Relaxed surfaces of SbI2Cu2 (R3m)

Miller indices refer to the conventional cell with roughly a = 4.1 Å, c = 55.8 Å. A slab's termination, or an adsorbate's site, needn't be the most stable one. Unless it was free, the lattice is the bulk crystal's, which may come from another functional.

A (0001) slab (4 Cu, 4 I and 2 Sb atoms), relaxed in r2SCAN+rVV10 with the first 4 atoms held:
10
Lattice="4.0948 0 0 -2.0474 3.5462 0 0 0 30.3198" pbc="T T F"
I 2.047 1.182 12.164
Cu 0 0 13.397
Cu 2.047 1.182 14.741
I 0 0 15.976
Sb 0 0 7.213
Sb 0 2.364 8.82
I 2.047 1.182 19.364
Cu 0 2.364 20.605
Cu 2.047 1.182 21.935
I 0 2.364 23.182
